Relaxed point defects in SiC (F-43m)

Each is one defect in a periodic cell, named by the atoms that it adds and removes. Nearby atoms may have rearranged, and its site needn't be the most stable one. Unless it was free, the lattice is the bulk crystal's, which may come from another functional.

B in place of one C atom (BC71Si72, charge -1), relaxed in r2SCAN:
144
Lattice="-8.7126 -6.5345 6.5345 -8.7126 -6.5345 -6.5345 8.7126 -6.5345 6.5345" pbc="T T T"
Si -8.712 -8.706 -4.354
Si -6.522 -6.547 -4.344
C -7.619 -7.646 -3.244
C -5.423 -5.449 -3.244
Si -8.714 -10.892 -2.174
Si -10.89 -8.714 -2.176
Si -6.537 -8.718 -2.171
Si -8.712 -6.536 -2.185
Si -4.35 -6.531 -2.173
C -5.443 -11.979 -1.087
C -11.978 -9.802 -1.089
C -7.623 -9.809 -1.08
C -3.266 -9.801 -1.09
C -9.8 -7.626 -1.086
C -5.444 -7.624 -1.086
C -3.26 -5.445 -1.082
Si -8.712 -13.067 0.003
Si -4.352 -13.067 0.002
Si -10.895 -10.893 0.003
Si -6.534 -10.893 0.003
Si -2.169 -10.89 -0.001
Si -8.713 -8.715 0.003
Si -4.355 -8.712 -0.002
Si -6.536 -6.534 -0.001
Si -2.174 -6.533 0.001
Si -4.358 -4.358 0.002
Si -2.183 -2.184 0.004
C -5.442 -14.156 1.09
C -11.985 -11.981 1.089
C -7.623 -11.98 1.09
C -3.261 -11.98 1.089
B 1.09 -11.98 1.089
C -9.804 -9.805 1.091
C -5.441 -9.804 1.089
C -1.11 -9.779 1.092
C -7.622 -7.626 1.09
C -3.272 -7.617 1.088
C 1.09 -7.626 1.09
C -5.448 -5.445 1.089
C -1.085 -5.445 1.089
C -3.273 -3.274 1.09
C 1.09 -3.265 1.09
C -1.11 -1.113 1.087
Si -10.895 -13.068 2.177
Si -6.534 -13.067 2.177
Si -2.169 -13.07 2.18
Si -13.077 -10.89 2.18
Si -8.712 -10.894 2.177
Si -4.35 -10.893 2.177
Si -0.012 -10.879 2.19
Si -10.89 -8.712 2.181
Si -6.533 -8.716 2.178
Si -2.182 -8.708 2.174
Si 2.179 -8.72 2.18
Si -8.71 -6.535 2.181
Si -4.358 -6.534 2.177
Si 0.003 -6.536 2.177
Si -2.175 -4.358 2.177
Si 2.176 -4.355 2.178
C -11.978 -14.159 3.268
C -7.622 -14.152 3.259
C -3.267 -14.16 3.269
C -9.803 -11.98 3.266
C -5.441 -11.981 3.266
C -1.11 -11.978 3.291
C -11.979 -9.801 3.27
C -7.623 -9.811 3.26
C -3.267 -9.801 3.268
C 1.086 -9.779 3.29
C -9.801 -7.625 3.266
C -5.444 -7.626 3.265
C -1.089 -7.621 3.267
C 3.267 -7.621 3.27
C -3.261 -5.446 3.26
C 1.089 -5.445 3.27
C -1.089 -3.27 3.27
C 3.267 -3.27 3.268
Si 2.18 -10.89 4.349
Si -8.712 -17.425 4.364
Si -10.89 -15.246 4.355
Si -6.537 -15.243 4.351
Si -8.712 -13.068 4.354
Si -4.355 -13.072 4.358
Si -10.889 -10.889 4.358
Si -6.532 -10.893 4.355
Si -2.183 -10.895 4.362
Si -8.708 -8.719 4.351
Si -4.356 -8.715 4.356
Si 0.003 -8.707 4.362
Si 4.357 -8.712 4.357
Si -6.534 -6.537 4.363
Si -2.179 -6.537 4.355
Si 2.18 -6.533 4.359
Si -4.351 -4.36 4.351
Si 4.357 -4.354 4.356
C -7.619 -16.314 5.423
C -9.8 -14.156 5.444
C -5.444 -14.157 5.445
C -7.622 -11.981 5.444
C 1.091 -11.98 5.443
C -9.801 -9.804 5.446
C -5.444 -9.805 5.444
C -1.088 -9.802 5.448
C 3.268 -9.8 5.449
C -7.627 -7.647 5.423
C -3.266 -7.626 5.444
C 5.444 -7.624 5.446
C -5.423 -5.444 5.422
C -1.092 -5.447 5.448
C -3.272 -11.982 5.453
C 1.089 -7.616 5.453
Si -6.522 -17.413 6.523
Si -8.711 -15.255 6.534
Si -4.35 -15.243 6.539
Si -6.536 -13.072 6.536
Si -2.175 -13.069 6.536
Si -8.709 -10.89 6.535
Si -4.358 -10.894 6.536
Si 0.003 -10.893 6.533
Si -6.533 -8.707 6.534
Si -2.178 -8.715 6.533
Si 2.179 -8.71 6.536
Si -8.725 -6.547 6.523
Si -4.365 -6.537 6.534
C -5.423 -16.314 7.621
C -3.26 -14.152 7.625
C -5.449 -11.981 7.625
C -1.084 -11.981 7.624
C -3.261 -9.809 7.623
C 1.09 -9.8 7.623
C -5.423 -7.647 7.627
C -1.092 -7.622 7.623
Si -4.357 -13.069 8.712
Si -2.175 -10.893 8.712
Si 2.176 -10.892 8.714
Si -4.351 -8.719 8.709
Si -0.001 -8.711 8.711
Si 4.356 -8.714 8.715
C -3.273 -11.979 9.796
C 1.09 -11.981 9.804
C -1.089 -9.8 9.799
C 3.267 -9.803 9.799
Si -2.183 -13.066 10.886
C -1.111 -11.983 11.957

Al in place of one Si atom (AlC72Si71, charge -1), relaxed in r2SCAN:
144
Lattice="-8.7126 -6.5345 6.5345 -8.7126 -6.5345 -6.5345 8.7126 -6.5345 6.5345" pbc="T T T"
Si -6.535 -6.516 -4.357
C -7.625 -7.621 -3.269
C -5.432 -5.443 -3.253
Si -10.893 -8.716 -2.176
Si -6.539 -8.707 -2.183
Si -8.713 -6.534 -2.183
Si -4.352 -6.529 -2.174
C -11.983 -9.804 -1.086
C -7.623 -9.803 -1.089
C -3.28 -9.788 -1.092
C -9.8 -7.626 -1.088
C -5.45 -7.618 -1.09
C -3.263 -5.444 -1.084
Si -10.893 -10.891 0.002
Si -6.532 -10.891 -0.002
Si -2.178 -10.891 -0.019
Si -8.712 -8.715 0.001
Si -4.36 -8.708 -0.006
Si 0 -8.718 0
Si -6.539 -6.534 0
Si -2.174 -6.534 0
Si -4.36 -4.36 0.005
Si 0 -4.352 0
Si -2.177 -2.178 0.018
Al 0 0 0
C -11.982 -11.979 1.091
C -7.621 -11.984 1.085
C -3.264 -11.982 1.086
C 1.14 -11.928 1.14
C -9.802 -9.804 1.09
C -5.442 -9.803 1.086
C -1.088 -9.803 1.087
C -7.624 -7.625 1.089
C -3.263 -7.624 1.083
C 1.087 -7.623 1.092
C -5.45 -5.45 1.09
C -1.088 -5.445 1.091
C -3.28 -3.281 1.091
C 1.087 -3.265 1.087
C -1.14 -1.14 1.14
Si -10.892 -13.067 2.178
Si -6.532 -13.071 2.178
Si -2.178 -13.087 2.178
Si -13.068 -10.885 2.183
Si -8.709 -10.895 2.174
Si -4.35 -10.897 2.172
Si 0.016 -10.892 2.177
Si -10.886 -8.707 2.183
Si -6.532 -8.717 2.177
Si -2.174 -8.718 2.172
Si 2.18 -8.711 2.182
Si -8.712 -6.534 2.183
Si -4.353 -6.539 2.174
Si -0.001 -6.534 2.18
Si -2.181 -4.357 2.183
Si 2.173 -4.351 2.173
Si -0.017 -2.177 2.178
C -11.983 -14.155 3.265
C -7.623 -14.159 3.265
C -3.28 -14.16 3.282
C -9.802 -11.98 3.266
C -5.442 -11.983 3.265
C -1.088 -11.982 3.266
C -11.975 -9.798 3.271
C -7.623 -9.815 3.254
C -3.263 -9.805 3.263
C 1.088 -9.788 3.28
C -9.8 -7.621 3.269
C -5.433 -7.626 3.253
C -1.091 -7.623 3.269
C 3.27 -7.62 3.269
C -3.271 -5.449 3.269
C 1.089 -5.444 3.269
C -1.089 -3.28 3.281
C 3.263 -3.263 3.263
Si -6.539 -15.252 4.362
Si -10.893 -15.246 4.352
Si -8.712 -13.069 4.354
Si -4.36 -13.074 4.361
Si -10.886 -10.886 4.361
Si -6.532 -10.893 4.352
Si -2.174 -10.896 4.351
Si 2.181 -10.886 4.357
Si -8.696 -8.712 4.356
Si -4.356 -8.718 4.351
Si 0.003 -8.708 4.36
Si 4.363 -8.707 4.362
Si -6.535 -6.552 4.357
Si -2.181 -6.536 4.357
Si 2.18 -6.532 4.356
Si -4.363 -4.361 4.362
Si -0.003 -4.36 4.361
Si 4.355 -4.351 4.351
C -7.626 -16.338 5.447
C -9.8 -14.158 5.443
C -7.625 -11.981 5.444
C -3.263 -11.985 5.445
C 1.088 -11.977 5.445
C -9.8 -9.8 5.447
C -5.433 -9.816 5.443
C -1.09 -9.8 5.444
C 3.27 -9.799 5.449
C -7.573 -7.674 5.394
C -3.27 -7.625 5.444
C 1.09 -7.619 5.449
C 5.449 -7.621 5.447
C -5.449 -5.447 5.448
C -1.091 -5.449 5.45
C 3.27 -5.444 5.444
C -5.45 -14.159 5.451
Si -4.352 -15.243 6.54
Si -6.539 -13.07 6.535
Si -2.174 -13.069 6.535
Si -4.353 -10.896 6.53
Si -0.001 -10.889 6.534
Si -6.536 -8.713 6.516
Si -2.181 -8.712 6.532
Si 2.18 -8.712 6.536
Si -4.363 -6.534 6.535
Si 0 -6.534 6.535
Si 4.363 -6.535 6.534
Si -6.536 -17.424 6.552
C -5.433 -16.322 7.626
C -3.263 -14.153 7.625
C -5.451 -11.979 7.619
C -1.088 -11.977 7.623
C -3.271 -9.8 7.62
C 1.089 -9.8 7.623
C -5.449 -7.621 7.621
C -1.091 -7.62 7.619
C 3.27 -7.625 7.624
Si -4.36 -13.064 8.708
Si -2.181 -10.887 8.711
Si 2.173 -10.896 8.718
Si -4.363 -8.707 8.707
Si -0.003 -8.709 8.708
Si 4.355 -8.717 8.718
C -3.28 -11.977 9.788
C 1.087 -11.981 9.803
C -1.089 -9.789 9.788
C 3.263 -9.806 9.805
Si -2.177 -13.051 10.891
Si -0.017 -10.892 10.892
C -1.14 -11.929 11.929

Ga in place of one Si atom (C36GaSi35, charge -1), relaxed in r2SCAN:
72
Lattice="0 -4.3563 8.7126 8.7126 0 4.3563 -4.3563 8.7126 0" pbc="T T T"
Ga 0.001 -0.001 0
C -1.087 3.267 1.088
C 1.153 1.151 1.152
Si 2.182 0.016 2.18
Si 0.019 2.182 2.178
Si -2.177 4.357 2.174
Si 2.184 4.363 2.184
Si 0.001 6.539 2.179
C 1.091 -1.089 3.264
C -1.084 1.092 3.259
C 3.282 1.089 3.281
C 1.094 3.281 3.276
C -1.088 5.445 3.267
C 3.265 5.453 3.271
C 1.091 7.624 3.27
Si 0 0.004 4.346
Si 6.534 2.183 4.341
Si 4.366 0.002 4.362
Si -2.172 2.175 4.352
Si 2.184 2.183 4.357
Si 0.003 4.355 4.359
Si 4.353 4.368 4.356
Si -2.181 6.535 4.355
Si 2.176 6.535 4.375
C 3.268 -1.09 5.446
C 1.093 1.088 5.442
C 5.451 1.09 5.449
C -1.079 3.265 5.433
C 3.268 3.271 5.449
C -3.267 5.443 5.445
C 1.075 5.434 5.448
C 5.446 5.448 5.446
C 3.205 7.561 5.508
Si -0.015 -2.177 6.53
Si 2.178 -0.003 6.535
Si 6.535 -0.015 6.537
Si 0 2.175 6.531
Si 4.361 2.179 6.534
Si -2.178 4.339 6.532
Si 2.175 4.357 6.539
Si -0.003 6.53 6.538
Si 4.341 6.533 6.537
C 1.093 -1.096 7.622
C 5.431 -1.088 7.63
C -1.075 1.074 7.623
C 3.266 1.09 7.623
C -3.205 3.203 7.561
C 1.085 3.264 7.625
C 5.448 3.267 7.625
C -1.097 5.442 7.621
C 3.267 5.432 7.637
Si 2.18 -2.178 8.728
Si 6.529 -2.178 8.711
Si 0.006 -0.008 8.71
Si 4.359 0 8.715
Si -2.175 2.175 8.697
Si 2.179 2.179 8.717
Si -0.01 4.358 8.709
Si 4.355 4.352 8.721
C 5.429 -3.268 9.79
C 3.273 -1.073 9.802
C 7.625 -1.078 9.785
C 1.089 1.088 9.802
C 5.446 1.081 9.786
C -1.091 3.265 9.801
C 3.266 3.263 9.807
Si 4.355 -2.171 10.891
Si 6.535 0.002 10.884
Si 4.372 2.176 10.89
Si 2.174 4.373 10.89
C 7.56 -3.204 11.917
C 5.435 -1.073 11.981

Be in place of one Si atom (BeC36Si35, charge -1, atomic moments summing to 0.6 μB), loosely relaxed in r2SCAN:
72
Lattice="0 -4.3563 8.7126 8.7126 0 4.3563 -4.3563 8.7126 0" pbc="T T T"
C 1.144 1.147 1.141
C -1.091 3.276 1.089
Si 2.171 -0.016 2.169
Si -0.013 2.172 2.168
Si -2.178 4.363 2.177
Si 2.186 4.369 2.184
Si 0.008 6.542 2.185
C 1.09 -1.091 3.272
C -1.09 1.091 3.268
C 3.27 1.093 3.268
C 1.098 3.275 3.269
C -1.086 5.45 3.269
C 3.274 5.455 3.276
C 1.098 7.629 3.273
Si 6.556 2.162 4.343
Si 0.001 0.001 4.356
Si 4.364 0 4.359
Si -2.175 2.179 4.359
Si 2.182 2.182 4.358
Si 0.001 4.36 4.359
Si 4.363 4.365 4.36
Si -2.181 6.533 4.363
Si 2.206 6.562 4.377
C 3.27 -1.087 5.447
C 1.094 1.092 5.445
C 5.446 1.094 5.445
C -1.084 3.271 5.443
C 3.271 3.271 5.449
C -3.263 5.447 5.449
C 1.095 5.447 5.444
C 5.449 5.45 5.45
C 3.275 7.631 5.459
Si 4.361 -2.178 6.538
Si 2.181 0.002 6.537
Si 6.554 -0.014 6.514
Si 0 2.181 6.536
Si 4.366 2.18 6.535
Si 2.182 4.363 6.54
Si 4.343 6.555 6.516
Si -0.011 -2.196 6.554
Si -2.198 4.341 6.555
C 1.092 -1.083 7.621
C 5.444 -1.084 7.627
C -1.082 1.088 7.627
C 3.27 1.095 7.626
C -3.252 3.273 7.633
C 1.092 3.268 7.627
C 5.449 3.271 7.627
C -1.083 5.444 7.623
C 3.272 5.445 7.63
Si 2.173 -2.185 8.699
Si 6.538 -2.174 8.715
Si 0.003 0.003 8.713
Si 4.361 0.004 8.714
Si -2.196 2.196 8.7
Si 2.187 2.187 8.722
Si 0.004 4.36 8.719
Si 4.359 4.361 8.72
C 5.45 -3.266 9.807
C 3.27 -1.08 9.809
C 7.629 -1.082 9.799
C 1.093 1.094 9.805
C 5.444 1.094 9.807
C -1.082 3.264 9.802
C 3.274 3.272 9.811
Si 4.365 -2.173 10.893
Si 6.538 0.003 10.892
Si 4.376 2.205 10.919
Si 2.21 4.375 10.922
C 7.631 -3.245 11.987
C 5.444 -1.08 11.986
Be 4.289 4.278 13.002

Be in place of one Si atom (BeC72Si71, charge -2), relaxed in r2SCAN:
144
Lattice="-8.7126 -6.5345 6.5345 -8.7126 -6.5345 -6.5345 8.7126 -6.5345 6.5345" pbc="T T T"
Si -6.564 -6.515 -4.386
C -7.623 -7.624 -3.268
C -5.443 -5.448 -3.265
Si -10.892 -8.712 -2.184
Si -6.538 -8.708 -2.185
Si -8.713 -6.534 -2.189
Si -4.36 -6.532 -2.181
C -11.981 -9.802 -1.089
C -7.624 -9.802 -1.088
C -3.27 -9.799 -1.086
C -9.802 -7.623 -1.089
C -5.447 -7.624 -1.087
C -3.267 -5.447 -1.089
Be 0 -13.068 0.001
Si -10.894 -10.891 0
Si -6.532 -10.891 0
Si -2.149 -10.92 -0.02
Si -8.713 -8.711 0
Si -4.353 -8.716 -0.002
Si 0 -8.724 0
Si -6.535 -6.535 0.001
Si -2.178 -6.535 0
Si -4.353 -4.353 0.003
Si 0 -4.345 0
Si -2.15 -2.148 0.021
C -11.98 -11.981 1.088
C -7.626 -11.98 1.089
C -3.265 -11.979 1.09
C 1.099 -11.97 1.099
C -9.803 -9.802 1.088
C -5.446 -9.802 1.09
C -1.089 -9.802 1.09
C -7.624 -7.624 1.089
C -3.266 -7.622 1.089
C 1.089 -7.623 1.089
C -5.446 -5.446 1.088
C -1.089 -5.446 1.089
C -3.27 -3.27 1.087
C 1.089 -3.267 1.09
C -1.099 -1.099 1.1
Si -2.148 -13.089 2.149
Si 0.021 -10.92 2.149
Si -0.02 -2.149 2.149
Si -10.894 -13.069 2.178
Si -6.532 -13.069 2.179
Si -13.074 -10.891 2.179
Si -8.711 -10.886 2.183
Si -4.348 -10.895 2.174
Si -10.887 -8.708 2.186
Si -6.534 -8.712 2.184
Si -2.174 -8.72 2.174
Si 2.179 -8.718 2.178
Si -8.713 -6.535 2.19
Si -4.36 -6.537 2.182
Si 0 -6.534 2.177
Si -2.179 -4.351 2.178
Si 2.175 -4.35 2.174
C -11.98 -14.158 3.268
C -7.624 -14.156 3.267
C -3.27 -14.155 3.27
C -9.803 -11.981 3.267
C -5.445 -11.979 3.267
C -1.089 -11.979 3.266
C -11.979 -9.802 3.267
C -7.626 -9.804 3.265
C -3.266 -9.802 3.268
C 1.087 -9.799 3.27
C -9.802 -7.624 3.269
C -5.443 -7.621 3.265
C -1.089 -7.622 3.268
C 3.267 -7.624 3.267
C -3.267 -5.445 3.268
C 1.09 -5.447 3.268
C -1.087 -3.27 3.27
C 3.266 -3.267 3.268
Si -2.174 -10.896 4.349
Si -10.892 -15.253 4.357
Si -6.538 -15.254 4.362
Si -8.713 -13.068 4.358
Si -4.353 -13.071 4.353
Si -10.888 -10.884 4.362
Si -6.534 -10.885 4.357
Si 2.179 -10.892 4.351
Si -8.693 -8.684 4.387
Si -4.361 -8.713 4.357
Si 0.003 -8.717 4.352
Si 4.364 -8.708 4.361
Si -6.564 -6.555 4.386
Si -2.181 -6.535 4.356
Si 2.181 -6.535 4.357
Si -4.365 -4.361 4.361
Si -0.002 -4.352 4.352
Si 4.361 -4.356 4.357
C -7.623 -16.337 5.445
C -9.801 -14.158 5.446
C -5.446 -14.156 5.446
C -7.624 -11.98 5.446
C -3.266 -11.98 5.447
C 1.088 -11.98 5.446
C -9.803 -9.8 5.446
C -5.443 -9.804 5.449
C -1.089 -9.801 5.447
C 3.267 -9.802 5.446
C -7.614 -7.634 5.435
C -3.267 -7.623 5.446
C 1.087 -7.623 5.446
C 5.446 -7.624 5.445
C -5.448 -5.445 5.445
C -1.087 -5.446 5.446
C 3.267 -5.446 5.447
Si -4.36 -15.25 6.537
Si -6.535 -13.068 6.535
Si -2.178 -13.069 6.535
Si -4.36 -10.887 6.532
Si 0 -10.892 6.535
Si -6.564 -8.683 6.515
Si -2.181 -8.713 6.535
Si 2.181 -8.713 6.535
Si -4.369 -6.535 6.534
Si 0 -6.534 6.535
Si 4.369 -6.534 6.535
Si -6.563 -17.455 6.555
C -5.442 -16.333 7.621
C -3.266 -14.158 7.622
C -5.446 -11.981 7.623
C -1.088 -11.98 7.624
C -3.267 -9.802 7.624
C 1.089 -9.801 7.623
C -5.447 -7.624 7.624
C -1.087 -7.623 7.623
C 3.267 -7.622 7.623
Si -4.353 -13.066 8.716
Si -2.179 -10.891 8.719
Si 2.174 -10.896 8.72
Si -4.364 -8.708 8.708
Si -0.002 -8.717 8.717
Si 4.361 -8.713 8.713
C -3.27 -11.983 9.8
C 1.089 -11.979 9.803
C -1.087 -9.799 9.799
C 3.266 -9.802 9.802
Si -2.149 -13.049 10.921
Si -0.02 -10.92 10.921
C -1.099 -11.97 11.97

Pd in place of one Si atom (C36PdSi35, charge -2, atomic moments summing to 1.3 μB), relaxed in r2SCAN:
72
Lattice="0 -4.3563 8.7126 8.7126 0 4.3563 -4.3563 8.7126 0" pbc="T T T"
C -1.089 3.262 1.09
C 1.249 1.199 1.2
Si 2.2 0.007 2.178
Si 0.022 2.17 2.167
Si -2.179 4.355 2.173
Si -0.001 6.534 2.179
C 1.096 -1.09 3.262
C -1.083 1.093 3.256
C 3.294 1.089 3.294
C 1.1 3.285 3.274
C -1.091 5.442 3.265
C 3.257 5.464 3.272
C 1.074 7.618 3.269
Si 0.002 0.005 4.34
Si 4.368 0.002 4.37
Si -2.168 2.176 4.352
Si 2.187 2.185 4.353
Si 6.517 2.184 4.35
Si 0.006 4.35 4.35
Si 4.347 4.384 4.356
Si -2.184 6.531 4.355
Si 2.16 6.539 4.372
C 3.269 -1.094 5.446
C 1.099 1.086 5.437
C -1.067 3.263 5.417
C -3.266 5.44 5.446
C 1.066 5.424 5.444
C 5.449 5.451 5.449
C 5.436 1.097 5.459
C 3.265 3.279 5.451
C 3.112 7.516 5.561
Si -0.016 -2.189 6.54
Si 2.178 -0.007 6.535
Si 6.522 -0.003 6.536
Si -0.001 2.17 6.527
Si 4.352 2.184 6.537
Si -2.164 4.341 6.529
Si 2.17 4.36 6.538
Si 0.004 6.532 6.538
Si 4.338 6.542 6.53
C -3.109 3.152 7.509
C 1.102 -1.105 7.62
C 5.419 -1.082 7.642
C -1.058 1.056 7.624
C 3.26 1.093 7.625
C 1.084 3.259 7.624
C 5.444 3.268 7.627
C -1.084 5.442 7.611
C 3.263 5.429 7.643
Pd 0.004 -4.354 8.714
Si 2.199 -2.186 8.719
Si 6.523 -2.174 8.713
Si 0.014 -0.022 8.711
Si 4.357 0.007 8.719
Si -2.16 2.173 8.699
Si 2.177 2.178 8.72
Si -0.014 4.356 8.701
Si 4.352 4.351 8.727
C 5.415 -3.268 9.778
C 3.281 -1.06 9.805
C 7.626 -1.075 9.78
C 1.09 1.082 9.804
C 5.45 1.086 9.784
C -1.076 3.256 9.802
C 3.259 3.263 9.813
Si 4.356 -2.165 10.893
Si 2.19 0.009 10.897
Si 6.536 0.004 10.888
Si 4.375 2.186 10.9
Si 2.155 4.368 10.894
C 7.464 -3.153 11.87
C 5.424 -1.052 11.985

Pd in place of one Si atom (C36PdSi35, atomic moments summing to 1.3 μB), loosely relaxed in r2SCAN:
72
Lattice="0 -4.3563 8.7126 8.7126 0 4.3563 -4.3563 8.7126 0" pbc="T T T"
C -1.092 3.276 1.092
C 1.208 1.204 1.153
Si 2.2 -0.009 2.183
Si -0.005 2.198 2.18
Si -2.179 4.358 2.186
Si 0.002 6.531 2.181
C -1.089 1.091 3.249
C 1.089 -1.091 3.258
C 3.278 1.097 3.275
C 1.097 3.279 3.272
C -1.091 5.446 3.27
C 3.257 5.447 3.271
C 1.082 7.621 3.272
Si 0.002 0.008 4.341
Si 4.359 0.003 4.362
Si -2.175 2.177 4.352
Si 2.181 2.186 4.357
Si 6.505 2.214 4.368
Si -0.002 4.351 4.353
Si 4.347 4.37 4.359
Si -2.178 6.536 4.359
Si 2.147 6.508 4.353
C 3.268 -1.087 5.444
C 1.094 1.09 5.435
C 5.437 1.099 5.449
C -1.076 3.254 5.428
C 3.267 3.274 5.448
C 1.071 5.424 5.448
C -3.267 5.443 5.452
C 5.448 5.438 5.452
C 3.147 7.506 5.533
Si 0.007 -2.154 6.523
Si 2.181 0.007 6.53
Si 6.513 0.002 6.538
Si 0.004 2.17 6.531
Si 4.351 2.185 6.539
Si -2.158 4.353 6.523
Si 2.173 4.352 6.539
Si 0 6.532 6.53
Si 4.355 6.511 6.546
C 1.102 -1.086 7.617
C 5.426 -1.093 7.633
C -1.065 1.063 7.622
C 3.266 1.094 7.624
C -3.141 3.155 7.551
C 1.087 3.258 7.627
C 5.445 3.266 7.629
C -1.081 5.442 7.617
C 3.263 5.426 7.643
Pd 0.003 -4.351 8.713
Si 2.211 -2.155 8.691
Si 6.531 -2.177 8.71
Si 0.013 -0.009 8.714
Si 4.356 0.006 8.711
Si -2.149 2.144 8.724
Si 2.178 2.176 8.719
Si 4.357 4.348 8.728
Si -0.001 4.351 8.708
C 5.432 -3.263 9.793
C 3.282 -1.069 9.803
C 7.622 -1.075 9.778
C 1.09 1.085 9.806
C 5.451 1.088 9.792
C -1.082 3.257 9.802
C 3.266 3.262 9.819
Si 4.358 -2.166 10.891
Si 2.183 0.002 10.891
Si 6.538 0.003 10.887
Si 4.353 2.157 10.889
Si 2.159 4.355 10.891
C 7.511 -3.137 11.904
C 5.425 -1.06 11.978

Pd in place of one Si atom (C36PdSi35, charge +2), relaxed in r2SCAN:
72
Lattice="0 -4.3563 8.7126 8.7126 0 4.3563 -4.3563 8.7126 0" pbc="T T T"
C -1.09 3.269 1.085
C 1.179 1.175 1.173
Si 2.214 -0.031 2.206
Si -0.028 2.206 2.205
Si -2.18 4.351 2.184
Si 0 6.52 2.17
C 1.091 -1.091 3.266
C -1.096 1.091 3.266
C 3.276 1.096 3.271
C 1.098 3.274 3.272
C -1.091 5.443 3.261
C 3.265 5.436 3.259
C 1.082 7.618 3.257
Si -0.005 4.358 4.346
Si 2.147 6.5 4.314
Si 0.005 0.007 4.35
Si 4.357 -0.005 4.356
Si 2.18 2.18 4.359
Si 6.5 2.209 4.383
Si 4.349 4.354 4.358
Si -2.168 6.535 4.351
C 3.269 -1.09 5.438
C 1.09 1.088 5.435
C 5.436 1.092 5.442
C -1.083 3.256 5.43
C 3.266 3.269 5.442
C -3.267 5.446 5.432
C 1.089 5.444 5.444
C 5.446 5.436 5.444
C 3.199 7.551 5.508
Si 0.03 -2.146 6.494
Si 2.184 0.007 6.521
Si 0.006 2.174 6.525
Si 4.345 2.184 6.535
Si -2.153 4.385 6.497
Si 2.176 4.35 6.528
Si 0 6.539 6.521
Si 6.503 0.031 6.555
Si 4.389 6.502 6.561
C -3.198 3.191 7.548
C 1.092 -1.087 7.612
C 5.434 -1.096 7.622
C -1.084 1.08 7.609
C 3.264 1.088 7.615
C 1.084 3.264 7.614
C 5.442 3.265 7.621
C -1.085 5.446 7.613
C 3.258 5.438 7.624
Pd 0.003 -4.342 8.707
Si 6.531 -2.179 8.705
Si 2.209 -2.15 8.677
Si 0.005 -0.003 8.71
Si 4.347 0.005 8.701
Si -2.149 2.142 8.741
Si 2.17 2.171 8.695
Si 6.527 2.184 8.709
Si 0 4.348 8.698
Si 4.358 4.349 8.707
C 5.434 -3.262 9.788
C 3.276 -1.081 9.803
C 7.613 -1.08 9.785
C 1.089 1.084 9.793
C 5.446 1.087 9.795
C -1.085 3.261 9.796
C 3.26 3.261 9.787
Si 4.356 -2.178 10.887
Si 2.172 -0.005 10.88
Si 6.531 0.001 10.886
Si 4.318 2.144 10.853
Si 2.145 4.322 10.851
C 7.539 -3.19 11.889
C 5.437 -1.08 11.969

Pd in place of one Si atom (C36PdSi35, charge -4), relaxed in r2SCAN:
72
Lattice="0 -4.3563 8.7126 8.7126 0 4.3563 -4.3563 8.7126 0" pbc="T T T"
C -1.082 3.28 1.089
C 1.248 1.236 1.23
Si 2.176 0.022 2.158
Si 0.029 2.171 2.154
Si -2.17 4.365 2.165
Si 0.006 6.548 2.174
C 1.106 -1.084 3.267
C -1.076 1.11 3.258
C 3.303 1.091 3.29
C 1.099 3.303 3.28
C -1.083 5.453 3.261
C 3.26 5.46 3.264
C 1.087 7.628 3.263
Si 0.007 0.017 4.328
Si 2.191 2.193 4.34
Si 6.56 2.176 4.332
Si 4.353 4.388 4.35
Si 4.384 0.012 4.363
Si -2.165 2.178 4.355
Si 0.009 4.364 4.356
Si -2.18 6.541 4.352
Si 2.196 6.561 4.374
C 3.279 -1.085 5.441
C 1.102 1.097 5.429
C -1.066 3.278 5.417
C 3.27 3.284 5.449
C -3.259 5.449 5.431
C 1.07 5.436 5.438
C 5.451 5.448 5.448
C 5.456 1.103 5.45
C 3.128 7.49 5.586
Si -0.014 -2.188 6.537
Si 4.366 -2.178 6.538
Si 2.18 0.001 6.528
Si 6.563 -0.004 6.516
Si -0.004 2.178 6.523
Si 4.368 2.186 6.526
Si -2.194 4.344 6.545
Si 2.178 4.374 6.535
Si 4.344 6.557 6.519
C -3.118 3.125 7.472
C 1.107 -1.086 7.609
C 5.428 -1.074 7.629
C -1.06 1.064 7.621
C 3.268 1.099 7.613
C 1.085 3.266 7.615
C 5.454 3.271 7.622
C -1.088 5.447 7.609
C 3.279 5.426 7.644
Pd 0.013 -4.336 8.71
Si 2.171 -2.193 8.72
Si 6.533 -2.17 8.705
Si 0.016 -0.01 8.702
Si 4.365 0.006 8.708
Si -2.188 2.196 8.69
Si 2.182 2.184 8.71
Si -0.016 4.366 8.696
Si 4.359 4.353 8.725
C 5.419 -3.268 9.77
C 3.283 -1.052 9.795
C 7.635 -1.06 9.762
C 1.096 1.09 9.799
C 5.444 1.08 9.767
C -1.076 3.264 9.796
C 3.264 3.259 9.796
Si 4.359 -2.162 10.884
Si 2.193 0.011 10.896
Si 6.538 0.009 10.877
Si 4.379 2.193 10.899
Si 2.191 4.382 10.897
C 7.476 -3.116 11.823
C 5.428 -1.048 11.979
